Relaxed point defects in CaSnAlN3 (R3m)

Each is one defect in a periodic cell, named by the atoms that it adds and removes. Nearby atoms may have rearranged, and its site needn't be the most stable one. Unless it was free, the lattice is the bulk crystal's, which may come from another functional.

Ca in place of one N atom (Al9Ca10N26Sn9, charge -3, atomic moments summing to 1.2 μB), loosely relaxed in r2SCAN:
54
Lattice="-1.6186 -4.6726 8.1375 -3.2373 -3.7381 -8.1375 4.8559 -8.4107 0" pbc="T T T"
N -3.112 -3.856 -7.989
Ca 1.594 -10.289 -6.443
Ca -0.073 -7.368 -6.446
Ca -1.606 -4.677 -6.369
N 1.39 -8.46 -5.17
N -0.014 -11.228 -4.958
N -1.622 -8.414 -4.929
N -3.195 -5.64 -4.891
N -0.04 -5.588 -4.889
N -1.647 -2.868 -4.914
Sn -0.007 -9.374 -3.7
Sn 1.635 -12.133 -3.629
Sn -1.598 -6.569 -3.594
N -1.604 -10.287 -2.594
N 0.017 -12.929 -2.49
N 1.533 -10.328 -2.535
N -3.109 -7.576 -2.52
N -0.053 -7.555 -2.544
N -1.618 -4.686 -2.536
Al -1.611 -10.225 -0.764
Al 1.633 -10.29 -0.701
Al 3.284 -8.201 -0.657
Al -3.234 -7.491 -0.71
Al -0.004 -7.468 -0.729
Al -1.629 -4.7 -0.703
Al 1.54 -4.471 -0.69
Al -0.015 -1.889 -0.721
Al 0.05 -12.891 -0.647
N 1.593 -14.004 -0.014
N -3.266 -11.107 -0.004
N 0.01 -11.104 0.037
N -1.623 -8.391 -0.01
N 0.005 -5.587 -0.048
N -1.62 -2.888 0.032
N -1.664 -13.643 0.079
N 1.518 -8.446 0.09
Ca 1.687 -6.51 1.63
Ca -0.038 -9.299 1.715
Ca 0.053 -3.743 1.705
Ca 1.638 -12.203 1.844
Ca 3.281 -9.408 1.829
Ca -1.654 -6.573 1.789
N 1.564 -10.151 3.025
N -1.431 -4.73 3.023
N 0.009 -7.45 3.181
Sn -0.097 -11.376 4.209
Sn 3.4 -11.404 4.35
Sn 1.618 -8.375 4.402
Sn 0.035 -5.641 4.438
Sn -1.646 -8.384 4.494
Sn 1.61 -13.772 4.98
N -0.017 -9.172 5.621
N -1.54 -6.567 5.583
Ca 1.571 -10.709 6.127

Ca in place of one N atom (Al9Ca10N26Sn9, charge +2, atomic moments summing to 0.7 μB), loosely relaxed in r2SCAN:
54
Lattice="-1.6186 -4.6726 8.1375 -3.2373 -3.7381 -8.1375 4.8559 -8.4107 0" pbc="T T T"
N -3.208 -3.802 -8.084
Ca -0.043 -7.508 -6.482
Ca -1.638 -4.645 -6.421
Ca 1.641 -10.27 -6.342
N -3.192 -5.596 -4.957
N -0.105 -5.574 -5.005
N -0.006 -11.212 -4.92
N -1.602 -8.398 -4.896
N -1.637 -2.773 -4.883
Sn 1.655 -12.088 -3.628
Sn 0.006 -9.343 -3.624
Sn -1.614 -6.535 -3.63
N -1.602 -10.277 -2.564
N -3.176 -7.511 -2.552
N 0.064 -7.454 -2.575
N -1.608 -4.678 -2.568
N 0.051 -13.025 -2.539
N 1.6 -10.262 -2.532
Al 0.155 -12.996 -0.681
Al -1.617 -10.283 -0.741
Al 1.605 -10.323 -0.702
Al -3.216 -7.479 -0.725
Al -0.003 -7.47 -0.734
Al -1.617 -4.684 -0.729
Al 1.465 -4.605 -0.717
Al 0.012 -1.9 -0.714
Al 3.218 -7.834 -0.495
N 0.005 -11.213 0.029
N -1.612 -8.414 -0.034
N 3.228 -5.653 0.032
N -3.212 -5.611 0.002
N -0.021 -5.615 -0.014
N -1.618 -2.815 -0.006
N 1.566 -8.49 0.084
Ca -0.045 -9.317 1.696
Ca 1.606 -6.525 1.749
Ca 0.037 -3.763 1.708
Ca 1.646 -12.183 1.775
Ca 3.212 -9.401 1.843
Ca -1.643 -6.556 1.767
N -0.024 -13.055 3.225
N -0.012 -7.476 3.226
N -1.552 -4.715 3.151
N 1.538 -10.29 3.289
Sn -0.251 -11.176 4.18
Sn 3.481 -11.312 4.263
Sn 1.618 -8.318 4.425
Sn -1.679 -8.325 4.483
Sn 0.029 -5.626 4.494
Sn 1.63 -13.811 4.758
N -0.06 -9.338 5.553
N -1.581 -6.519 5.596
Ca 1.634 -10.675 5.97
N -0.006 -7.483 8.116

Ca in place of one N atom (Al9Ca10N26Sn9, charge +4, atomic moments summing to 0.5 μB), loosely relaxed in r2SCAN:
54
Lattice="-1.6186 -4.6726 8.1375 -3.2373 -3.7381 -8.1375 4.8559 -8.4107 0" pbc="T T T"
N -3.213 -3.773 -8.099
Ca -0.051 -7.514 -6.501
Ca -1.616 -4.63 -6.448
Ca 1.656 -10.263 -6.332
N -3.164 -5.561 -4.979
N -0.006 -11.231 -4.914
N -1.623 -8.381 -4.87
Sn 1.65 -12.107 -3.635
Sn -0.005 -9.351 -3.611
Sn -1.608 -6.532 -3.628
N 0.037 -13.123 -2.56
N -1.606 -10.279 -2.556
N 1.611 -10.259 -2.55
N -3.25 -7.474 -2.561
N 0.066 -7.455 -2.578
N -1.608 -4.675 -2.579
Al 0.17 -13.015 -0.697
Al -1.616 -10.277 -0.735
Al 1.632 -10.304 -0.718
Al -3.217 -7.455 -0.723
Al -0.002 -7.452 -0.736
Al -1.616 -4.672 -0.735
Al 1.432 -4.586 -0.721
Al -0.013 -1.878 -0.715
Al 3.237 -7.696 -0.289
N 0.014 -11.221 0.002
N 1.591 -8.457 0.046
N -1.607 -8.398 -0.04
N 3.232 -5.713 0.029
N -3.206 -5.603 0.006
N -0.027 -5.601 -0.002
N -1.621 -2.806 -0.001
N 1.604 -2.802 -0.02
Ca 1.634 -12.172 1.729
Ca -0.021 -9.32 1.679
Ca -1.615 -6.535 1.739
Ca 0.03 -3.745 1.698
Ca 3.207 -9.42 1.843
Ca 1.571 -6.498 1.812
N -1.701 -10.24 3.119
N -0.013 -13.075 3.228
N -0.019 -7.491 3.236
N -1.617 -4.667 3.242
N -3.238 -7.43 3.253
N 1.614 -10.375 3.4
Sn -0.264 -11.203 4.167
Sn 3.523 -11.228 4.238
Sn 1.611 -8.317 4.446
Sn 1.626 -14.031 4.523
Sn -1.648 -8.354 4.491
Sn 0.015 -5.621 4.535
N -0.044 -9.357 5.562
N -1.608 -6.511 5.592
Ca 1.586 -10.739 5.974

Ca in place of one N atom (Al9Ca10N26Sn9, charge -2, atomic moments summing to 0.4 μB), loosely relaxed in r2SCAN:
54
Lattice="-1.6186 -4.6726 8.1375 -3.2373 -3.7381 -8.1375 4.8559 -8.4107 0" pbc="T T T"
N -3.119 -3.857 -7.979
Ca -0.073 -7.392 -6.467
Ca 1.604 -10.293 -6.433
Ca -1.624 -4.696 -6.376
N 1.409 -8.45 -5.157
N -0.019 -11.236 -4.956
N -1.625 -8.407 -4.925
N -3.205 -5.651 -4.887
N -0.047 -5.594 -4.909
N -1.646 -2.881 -4.94
Sn -0.001 -9.365 -3.71
Sn 1.648 -12.107 -3.64
Sn -1.579 -6.557 -3.595
N -1.599 -10.281 -2.597
N 1.576 -10.27 -2.562
N 0.027 -12.925 -2.501
N -3.087 -7.573 -2.518
N 0.003 -7.526 -2.549
N -1.618 -4.675 -2.543
Al -1.608 -10.227 -0.768
Al 0.059 -12.902 -0.655
Al 1.64 -10.286 -0.711
Al -3.226 -7.494 -0.705
Al 0.005 -7.469 -0.72
Al -1.63 -4.701 -0.709
Al 1.531 -4.493 -0.707
Al -0.023 -1.886 -0.724
Al 3.279 -8.179 -0.606
N 1.598 -14.012 -0.019
N -1.656 -13.666 0.05
N -3.27 -11.123 -0.033
N 0.019 -11.11 0.021
N -1.612 -8.398 -0.006
N 0.003 -5.591 -0.046
N -1.625 -2.882 0.027
N 1.527 -8.459 0.123
Ca 1.687 -6.501 1.64
Ca -0.038 -9.31 1.722
Ca 0.034 -3.758 1.707
Ca 1.632 -12.221 1.824
Ca -1.658 -6.573 1.792
Ca 3.24 -9.434 1.857
N 1.53 -10.218 3.13
N -1.477 -4.725 3.072
N 0.013 -7.457 3.184
Sn -0.126 -11.359 4.179
Sn 3.431 -11.387 4.382
Sn 1.615 -8.372 4.415
Sn 0.035 -5.644 4.435
Sn -1.661 -8.365 4.473
Sn 1.622 -13.672 5.022
N -0.038 -9.23 5.586
N -1.578 -6.529 5.562
Ca 1.582 -10.723 6.095

Ca in place of one N atom (Al9Ca10N26Sn9, charge -4, atomic moments summing to 0.6 μB), loosely relaxed in r2SCAN:
54
Lattice="-1.6186 -4.6726 8.1375 -3.2373 -3.7381 -8.1375 4.8559 -8.4107 0" pbc="T T T"
Ca 1.594 -10.269 -6.453
Ca -0.079 -7.358 -6.438
Ca -1.605 -4.673 -6.379
N 1.375 -8.446 -5.181
N 0 -11.222 -4.962
N -1.624 -8.423 -4.931
N -3.194 -5.651 -4.89
N -0.042 -5.593 -4.886
N -1.643 -2.905 -4.921
Sn 0.003 -9.378 -3.71
Sn 1.634 -12.155 -3.632
Sn -1.6 -6.583 -3.594
N -1.604 -10.288 -2.609
N 0.007 -12.916 -2.485
N 1.517 -10.364 -2.518
N -3.14 -7.576 -2.526
N -0.07 -7.573 -2.54
N -1.617 -4.7 -2.523
Al -1.613 -10.213 -0.777
Al 1.676 -10.276 -0.681
Al -3.236 -7.486 -0.711
Al -0.013 -7.464 -0.729
Al -1.626 -4.708 -0.687
Al 1.557 -4.437 -0.686
Al -0.058 -1.876 -0.706
Al 0.043 -12.855 -0.648
Al 3.271 -8.244 -0.631
N 0.014 -5.585 -0.055
N 1.584 -14.002 -0.023
N -3.271 -11.087 0.01
N 0.009 -11.086 0.042
N -1.635 -8.379 -0.018
N -1.658 -13.594 0.075
N -4.702 -8.492 0.148
N 1.479 -8.415 0.083
N -1.611 -2.955 0.085
Ca 1.694 -6.509 1.61
Ca -0.042 -9.29 1.696
Ca 0.058 -3.745 1.697
Ca 1.642 -12.185 1.847
Ca 3.309 -9.401 1.818
Ca -1.661 -6.567 1.807
N 1.583 -10.093 2.934
N -1.415 -4.72 3.014
N 0.011 -7.446 3.171
Sn -0.072 -11.389 4.21
Sn 3.358 -11.414 4.328
Sn 1.623 -8.4 4.381
Sn 0.027 -5.651 4.427
Sn -1.633 -8.412 4.496
Sn 1.613 -13.84 5.025
N 0.007 -9.141 5.637
N -1.524 -6.604 5.599
Ca 1.565 -10.729 6.165

Ca in place of one Al atom (Al8Ca10N27Sn9, charge -1), loosely relaxed in r2SCAN:
54
Lattice="-1.6186 -4.6726 8.1375 -3.2373 -3.7381 -8.1375 4.8559 -8.4107 0" pbc="T T T"
Ca 1.61 -10.287 -6.42
Ca -0.016 -7.444 -6.377
Ca -1.598 -4.687 -6.357
N 1.559 -8.44 -4.982
N -0.008 -11.216 -4.911
N -1.638 -8.404 -4.889
N -3.241 -5.604 -4.903
N -0.023 -5.598 -4.86
N -1.629 -2.81 -4.903
Sn 1.61 -12.147 -3.619
Sn 0.004 -9.348 -3.646
Sn -1.621 -6.555 -3.599
N -0.006 -13.102 -2.554
N -1.613 -10.285 -2.564
N 1.629 -10.27 -2.553
N -3.258 -7.484 -2.549
N 0.021 -7.489 -2.548
N -1.621 -4.674 -2.548
Ca 3.248 -7.481 -0.797
Al -0.026 -13.043 -0.701
Al -1.616 -10.284 -0.728
Al 1.569 -10.281 -0.7
Al -3.211 -7.525 -0.702
Al -0.016 -7.522 -0.702
Al -1.619 -4.675 -0.714
Al 1.649 -4.638 -0.702
Al 0.052 -1.871 -0.701
N -3.23 -11.213 -0.011
N -0.009 -11.212 -0.011
N -1.619 -8.422 -0.012
N -3.24 -5.612 -0.007
N 0.002 -5.612 -0.008
N -1.617 -2.804 -0.007
N -1.624 -13.777 0.116
N -4.642 -8.538 0.121
N 1.407 -8.531 0.115
Ca 1.612 -12.147 1.749
Ca 3.236 -9.34 1.718
Ca -1.617 -6.558 1.73
Ca 0.012 -3.737 1.73
Ca -0.04 -9.351 1.759
Ca 1.61 -6.538 1.752
N -1.58 -4.701 3.138
N 1.607 -10.221 3.156
N -0.02 -7.471 3.248
Sn 1.617 -14.046 4.423
Sn -0.019 -11.207 4.439
Sn 3.257 -11.204 4.422
Sn -1.613 -8.406 4.538
Sn 1.62 -8.418 4.493
Sn -0.005 -5.608 4.496
N 1.625 -12.156 5.231
N 0.018 -9.361 5.59
N -1.624 -6.523 5.589

Ca in place of one Sn atom (Al9Ca10N27Sn8, charge -2), loosely relaxed in r2SCAN:
54
Lattice="-1.6186 -4.6726 8.1375 -3.2373 -3.7381 -8.1375 4.8559 -8.4107 0" pbc="T T T"
Ca -0.011 -7.483 -6.375
Ca 1.614 -10.3 -6.337
Ca -1.637 -4.662 -6.34
N -0.093 -11.162 -4.976
N -3.246 -5.707 -4.993
N -1.63 -8.405 -4.905
Ca 1.622 -12.15 -3.567
Sn 0.014 -9.369 -3.638
Sn -1.627 -6.526 -3.648
N -1.618 -10.279 -2.551
N -3.229 -7.487 -2.555
N 0.002 -7.485 -2.574
N -0.138 -13.17 -2.501
N 1.624 -10.117 -2.501
N -1.47 -4.759 -2.518
Al -0.019 -13.103 -0.718
Al -1.614 -10.281 -0.722
Al 1.626 -10.251 -0.718
Al -3.233 -7.475 -0.724
Al 0.011 -7.479 -0.74
Al 3.239 -7.475 -0.726
Al -1.593 -4.686 -0.735
Al 1.628 -4.679 -0.742
Al 0.003 -1.872 -0.724
N -0.003 -11.213 0.003
N -1.614 -8.412 -0.019
N 1.617 -8.39 0.025
N -3.233 -5.611 -0.011
N 0.019 -5.617 -0.001
N 3.219 -5.615 0.025
N -1.614 -2.805 -0.012
Ca -1.592 -6.525 1.742
Ca 1.592 -6.526 1.744
Ca -0.001 -3.769 1.742
Ca 1.625 -12.152 1.752
Ca 0 -9.333 1.762
Ca 3.254 -9.331 1.801
N -3.158 -7.422 3.142
N -0.009 -13.065 3.201
N -1.615 -10.285 3.196
N 1.597 -10.285 3.201
N -0.012 -7.473 3.232
N -1.626 -4.671 3.227
Sn 1.61 -14.04 4.497
Sn 0.006 -11.218 4.505
Sn 3.253 -11.197 4.498
Sn -1.638 -8.412 4.489
Sn 1.647 -8.411 4.501
Sn 0.005 -5.611 4.499
N 1.632 -12.156 5.572
N 0.009 -9.342 5.562
N -1.605 -6.543 5.582
N 0.003 -7.48 8.118
N -1.617 -4.674 8.123

Ca in place of one Sn atom (Al9Ca10N27Sn8, charge -1, atomic moments summing to 0.7 μB), loosely relaxed in r2SCAN:
54
Lattice="-1.6186 -4.6726 8.1375 -3.2373 -3.7381 -8.1375 4.8559 -8.4107 0" pbc="T T T"
Ca 1.624 -10.297 -6.35
Ca -0.011 -7.479 -6.384
Ca -1.638 -4.661 -6.364
N -0.08 -11.17 -4.964
N -3.24 -5.699 -4.983
N -1.624 -8.423 -4.913
Sn -1.643 -6.564 -3.694
Ca 1.625 -12.153 -3.582
Sn 0.012 -9.37 -3.643
N -1.616 -10.279 -2.558
N -3.224 -7.482 -2.559
N -0.004 -7.468 -2.571
N -0.128 -13.166 -2.499
N 1.626 -10.123 -2.498
N -1.435 -4.779 -2.493
Al -0.025 -13.096 -0.71
Al -1.615 -10.281 -0.725
Al 1.617 -10.25 -0.707
Al -3.232 -7.477 -0.726
Al 0.006 -7.484 -0.733
Al 3.237 -7.474 -0.728
Al -1.607 -4.68 -0.682
Al 1.63 -4.673 -0.735
Al 0.004 -1.871 -0.726
N -0.005 -11.211 0.008
N -1.615 -8.411 -0.02
N 1.615 -8.391 0.026
N -3.237 -5.606 -0.01
N 0.012 -5.615 -0.01
N 3.218 -5.614 0.026
N -1.621 -2.804 -0.012
Ca -1.592 -6.527 1.746
Ca 1.604 -6.534 1.733
Ca -0.001 -3.769 1.744
Ca 1.615 -12.147 1.765
Ca -0.003 -9.335 1.756
Ca 3.256 -9.341 1.789
N -0.018 -13.068 3.212
N -1.627 -10.279 3.218
N 1.596 -10.277 3.21
N 0.007 -7.469 3.225
N -3.161 -7.431 3.156
N -1.628 -4.669 3.231
Sn -1.609 -8.382 4.448
Sn 1.614 -14.032 4.498
Sn 0.011 -11.219 4.505
Sn 3.247 -11.199 4.501
Sn 1.647 -8.414 4.502
Sn 0.003 -5.61 4.501
N 1.628 -12.155 5.571
N -0.009 -9.344 5.566
N -1.608 -6.549 5.58
N 0.002 -7.479 8.117
N -1.619 -4.672 8.118

Al in place of one N atom (Al10Ca9N26Sn9, charge +2), loosely relaxed in r2SCAN:
54
Lattice="-1.6186 -4.6726 8.1375 -3.2373 -3.7381 -8.1375 4.8559 -8.4107 0" pbc="T T T"
N -1.64 -6.47 -8.089
Ca 1.586 -10.256 -6.441
Ca -0.031 -7.417 -6.397
Ca -1.637 -4.636 -6.41
N -0.017 -11.23 -4.964
N -1.633 -8.411 -4.908
N 1.59 -8.408 -4.896
N -3.265 -5.593 -4.901
N -1.645 -2.779 -4.887
Sn 1.621 -12.183 -3.676
Sn 0 -9.375 -3.64
Sn -1.62 -6.573 -3.618
N -1.611 -10.293 -2.561
N -3.233 -7.495 -2.556
N 0.04 -7.489 -2.575
N -1.611 -4.713 -2.568
N -0.088 -13.113 -2.475
N 1.476 -10.467 -2.55
Al 3.249 -8.046 -1.085
Al 1.603 -10.314 -0.735
Al -1.613 -10.242 -0.726
Al -3.238 -7.458 -0.729
Al 0.01 -7.454 -0.743
Al -1.613 -4.663 -0.726
Al 0.025 -1.908 -0.728
Al 0.171 -12.885 -0.627
Al 1.476 -4.498 -0.643
N 1.619 -8.444 -0.076
N 1.633 -13.98 0.012
N -1.614 -13.709 -0.017
N -1.615 -8.373 -0.016
N -0.008 -5.571 0.001
N -1.62 -2.807 -0.016
N 0.024 -11.133 0.063
Ca 1.664 -6.513 1.643
Ca 0.006 -9.312 1.689
Ca 3.227 -9.346 1.697
Ca 1.637 -12.164 1.823
Ca -1.632 -6.511 1.78
Ca -0.017 -3.732 1.791
N -1.628 -10.244 3.233
N 0.002 -7.48 3.191
N 1.603 -10.286 3.278
N -1.64 -4.667 3.313
Sn -0.096 -11.241 4.354
Sn 3.321 -11.25 4.428
Sn 1.618 -8.318 4.378
Sn -1.645 -8.428 4.453
Sn 0.008 -5.637 4.518
Sn 1.596 -14.1 4.713
N -1.485 -6.715 5.591
N 0.142 -9.446 5.657
Al 1.661 -10.349 6.311
N -1.614 -4.719 8.073

Al in place of one N atom (Al10Ca9N26Sn9, charge +4), loosely relaxed in r2SCAN:
54
Lattice="-1.6186 -4.6726 8.1375 -3.2373 -3.7381 -8.1375 4.8559 -8.4107 0" pbc="T T T"
Ca -0.011 -7.458 -6.46
Ca 1.639 -10.295 -6.411
Ca -1.627 -4.667 -6.4
N -1.639 -8.425 -4.951
N -3.263 -5.612 -4.926
Sn 1.753 -12.227 -3.758
Sn -0.003 -9.211 -3.806
Sn -1.607 -6.545 -3.646
N -1.528 -10.331 -2.551
N -3.229 -7.482 -2.602
N 0.012 -7.494 -2.607
N -1.607 -4.678 -2.591
N 0.006 -12.979 -2.545
N 1.532 -10.335 -2.545
Al -0.005 -11.212 -2.008
Al -3.243 -7.484 -0.76
Al -0.005 -7.474 -0.775
Al 3.252 -7.484 -0.76
Al -1.613 -4.676 -0.758
Al 1.616 -4.668 -0.774
Al 0.005 -1.857 -0.76
Al 0 -13.323 -0.695
Al -1.836 -10.154 -0.706
Al 1.83 -10.158 -0.695
N -0.002 -11.212 -0.16
N 0.003 -5.609 -0.056
N -1.64 -8.39 -0.031
N 1.644 -8.388 -0.021
N -3.237 -5.64 -0.024
N 3.231 -5.64 -0.021
N -1.588 -2.788 -0.024
N 1.589 -2.795 -0.031
Ca 1.578 -6.519 1.632
Ca 1.618 -12.147 1.705
Ca 3.261 -9.356 1.721
Ca -0.021 -9.344 1.677
Ca -1.624 -6.537 1.689
Ca -0.007 -3.737 1.685
N 0.017 -13.1 3.17
N -1.62 -10.28 3.201
N 1.641 -10.286 3.17
N -3.248 -7.451 3.21
N 0.002 -7.452 3.184
N -1.628 -4.668 3.176
Sn 1.5 -8.476 4.333
Sn 1.654 -14.003 4.44
Sn 3.244 -11.25 4.441
Sn -0.028 -5.59 4.432
Sn -0.004 -11.21 4.483
Sn -1.61 -8.418 4.491
N 1.622 -12.149 5.532
N 0.021 -9.345 5.531
N -1.608 -6.544 5.535
N -1.622 -4.669 8.103

Al in place of one N atom (Al10Ca9N26Sn9, charge +6), loosely relaxed in r2SCAN:
54
Lattice="-1.6186 -4.6726 8.1375 -3.2373 -3.7381 -8.1375 4.8559 -8.4107 0" pbc="T T T"
Ca -0.006 -7.459 -6.464
Ca -1.627 -4.669 -6.409
N -1.609 -8.463 -4.938
N 1.602 -8.465 -4.947
N -3.284 -5.567 -4.91
N -1.681 -2.783 -4.915
Sn 1.84 -12.277 -3.654
Sn -0.004 -9.093 -3.69
Sn -1.603 -6.539 -3.642
N 0.001 -12.942 -2.598
N -1.497 -10.348 -2.618
N 1.497 -10.348 -2.602
N -3.229 -7.481 -2.627
N 0.013 -7.419 -2.554
N -1.554 -4.708 -2.542
Al -0.007 -11.209 -1.998
Al -3.235 -7.49 -0.781
Al 3.252 -7.483 -0.778
Al 0.014 -1.862 -0.776
Al -0.001 -13.322 -0.716
Al -1.832 -10.156 -0.723
Al 1.826 -10.159 -0.719
Al -0.009 -7.463 -0.736
Al -1.595 -4.685 -0.719
Al 1.602 -4.668 -0.74
N -0.001 -11.212 -0.169
N -1.639 -8.396 -0.049
N 1.649 -8.392 -0.031
N -3.238 -5.638 -0.034
N 0.005 -5.609 0.005
N 3.234 -5.641 -0.032
N -1.594 -2.786 -0.032
Ca 0.068 -14.948 1.634
Ca 3.272 -9.404 1.634
Ca 1.555 -6.506 1.587
Ca 1.606 -12.143 1.688
Ca -0.018 -9.348 1.67
Ca -1.621 -6.555 1.697
Ca 0.01 -3.727 1.695
N -1.633 -4.664 3.149
N -1.62 -10.277 3.214
N 1.653 -10.238 3.188
N 0.052 -7.465 3.197
Sn 1.659 -13.998 4.42
Sn 3.236 -11.256 4.419
Sn 1.402 -8.533 4.447
Sn -0.039 -5.589 4.407
Sn -0.01 -11.209 4.49
Sn -1.616 -8.419 4.495
N 1.615 -12.146 5.513
N -1.609 -6.546 5.517
N -0.044 -9.381 5.58
N -0.022 -7.465 8.089
N -1.62 -4.669 8.09

Al in place of one N atom (Al10Ca9N26Sn9, charge -2), loosely relaxed in r2SCAN:
54
Lattice="-1.6186 -4.6726 8.1375 -3.2373 -3.7381 -8.1375 4.8559 -8.4107 0" pbc="T T T"
Ca 1.597 -10.278 -6.462
Ca -0.024 -7.371 -6.367
Ca -1.626 -4.645 -6.333
N 1.464 -8.493 -5.077
N 0.001 -11.216 -4.963
N -1.627 -8.427 -4.951
N -1.637 -2.803 -4.856
N -3.264 -5.625 -4.849
N 0.006 -5.6 -4.828
Sn -0.009 -9.393 -3.683
Sn 1.582 -12.214 -3.618
Sn -1.619 -6.587 -3.61
N -1.606 -10.3 -2.592
N -3.148 -7.569 -2.553
N -0.083 -7.565 -2.558
N 1.504 -10.427 -2.54
N -1.619 -4.709 -2.535
N -0.122 -12.994 -2.434
Al 3.242 -7.966 -1.038
Al -1.617 -10.221 -0.752
Al 0.019 -7.466 -0.752
Al 1.597 -10.293 -0.714
Al -3.253 -7.478 -0.743
Al -1.623 -4.66 -0.705
Al 0.029 -1.875 -0.726
Al 0.093 -12.867 -0.613
Al 1.527 -4.444 -0.627
N 1.613 -13.975 -0.002
N -1.638 -13.623 0.003
N 1.595 -8.451 -0.024
N -1.63 -8.371 -0.009
N 0.004 -5.56 -0.025
N -1.618 -2.803 -0.025
N 0.038 -0.067 -0.002
N -3.259 -11.085 0.061
N 0.007 -11.099 0.056
Ca 1.673 -6.511 1.629
Ca -0.028 -9.315 1.714
Ca 3.264 -9.34 1.714
Ca -1.637 -6.56 1.755
Ca 0.007 -3.707 1.778
Ca 1.633 -12.136 1.899
N 1.606 -10.095 2.996
N -1.486 -4.761 3.079
N 0.002 -7.467 3.183
Sn 1.624 -8.373 4.341
Sn 0.022 -11.435 4.476
Sn 3.218 -11.445 4.503
Sn -1.583 -8.472 4.526
Sn 0.028 -5.658 4.451
Sn 1.619 -14.055 4.714
N -1.5 -6.679 5.587
N 0.147 -9.226 5.712
Al 1.61 -10.423 6.261

Al in place of one N atom (Al10Ca9N26Sn9, charge -4), loosely relaxed in r2SCAN:
54
Lattice="-1.6186 -4.6726 8.1375 -3.2373 -3.7381 -8.1375 4.8559 -8.4107 0" pbc="T T T"
Ca 1.605 -10.272 -6.454
Ca -0.051 -7.343 -6.412
Ca -1.615 -4.644 -6.372
N 1.398 -8.449 -5.142
N -0.004 -11.22 -4.972
N -1.628 -8.423 -4.949
N -1.634 -2.845 -4.867
N -3.255 -5.632 -4.84
N 0.003 -5.608 -4.821
Sn -0.001 -9.389 -3.708
Sn 1.599 -12.222 -3.628
Sn -1.615 -6.6 -3.606
N -1.601 -10.301 -2.607
N 1.485 -10.454 -2.533
N -3.155 -7.575 -2.536
N -0.074 -7.572 -2.546
N -1.618 -4.717 -2.52
N -0.118 -13.005 -2.44
Al 3.259 -8.073 -0.93
Al -1.62 -10.2 -0.766
Al 1.699 -10.234 -0.714
Al -3.268 -7.464 -0.717
Al 0.007 -7.453 -0.727
Al -1.625 -4.675 -0.683
Al 1.52 -4.411 -0.663
Al -0.085 -1.818 -0.723
Al 0.091 -12.831 -0.63
N 0.011 -5.553 -0.056
N 1.592 -13.966 -0.016
N -1.663 -13.567 -0.02
N -3.284 -11.052 0.016
N 0.019 -11.06 0.033
N -1.641 -8.366 -0.029
N -4.753 -8.443 0.116
N 1.52 -8.398 0.058
N -1.614 -2.897 0.064
Ca 1.679 -6.503 1.6
Ca 3.281 -9.351 1.717
Ca -0.022 -9.311 1.697
Ca 0.026 -3.687 1.735
Ca -1.629 -6.566 1.759
Ca 1.643 -12.162 1.871
N 1.608 -10.111 2.966
N -1.429 -4.747 3.028
N 0.005 -7.472 3.183
Sn 1.625 -8.397 4.343
Sn 0.025 -5.659 4.435
Sn 0.044 -11.459 4.456
Sn 3.205 -11.472 4.478
Sn -1.594 -8.473 4.51
Sn 1.621 -14.036 4.847
N -1.481 -6.696 5.6
N 0.145 -9.246 5.686
Al 1.623 -10.503 6.295

Al in place of one N atom (Al10Ca9N26Sn9, charge +3, atomic moments summing to 0.7 μB), loosely relaxed in r2SCAN:
54
Lattice="-1.6186 -4.6726 8.1375 -3.2373 -3.7381 -8.1375 4.8559 -8.4107 0" pbc="T T T"
Ca -0.009 -7.446 -6.461
Ca 1.629 -10.272 -6.388
Ca -1.636 -4.662 -6.383
N -1.687 -8.366 -4.97
N -3.278 -5.585 -4.909
N -1.66 -2.779 -4.911
Sn 0.003 -9.248 -3.912
Sn 1.779 -12.24 -3.692
Sn -1.594 -6.572 -3.645
N -3.237 -7.477 -2.592
N 0.026 -7.536 -2.63
N -1.562 -4.703 -2.581
N 0.049 -12.986 -2.523
N 1.561 -10.366 -2.523
N -1.558 -10.311 -2.538
Al -0.034 -11.195 -2.033
Al -3.249 -7.479 -0.752
Al 0.003 -7.488 -0.791
Al -1.592 -4.686 -0.755
Al 1.632 -4.668 -0.793
Al -0.002 -1.856 -0.752
Al 0.012 -13.31 -0.693
Al 1.82 -10.177 -0.692
Al -1.844 -10.148 -0.711
Al 3.253 -7.484 -0.742
N -0.009 -11.21 -0.169
N 0.015 -5.615 -0.067
N -1.648 -8.384 -0.028
N 1.643 -8.399 -0.017
N -3.227 -5.64 -0.018
N 3.238 -5.634 -0.018
N -1.585 -2.795 -0.016
N 1.583 -2.791 -0.029
Ca 1.64 -12.161 1.684
Ca -0.031 -9.351 1.677
Ca 3.235 -9.358 1.75
Ca -1.64 -6.537 1.693
Ca 1.578 -6.521 1.665
Ca -0.013 -3.724 1.69
N 0.059 -13.031 3.153
N 1.601 -10.363 3.154
N -1.633 -10.273 3.2
N -0.079 -7.438 3.166
N -1.624 -4.669 3.189
Sn 1.536 -8.461 4.219
Sn -0.026 -5.592 4.442
Sn 1.64 -13.994 4.45
Sn 0.011 -11.22 4.47
Sn 3.228 -11.243 4.451
Sn -1.58 -8.415 4.491
N 0.067 -9.334 5.505
N -1.617 -6.539 5.546
N 1.627 -12.153 5.557
N 3.23 -13.079 8.124
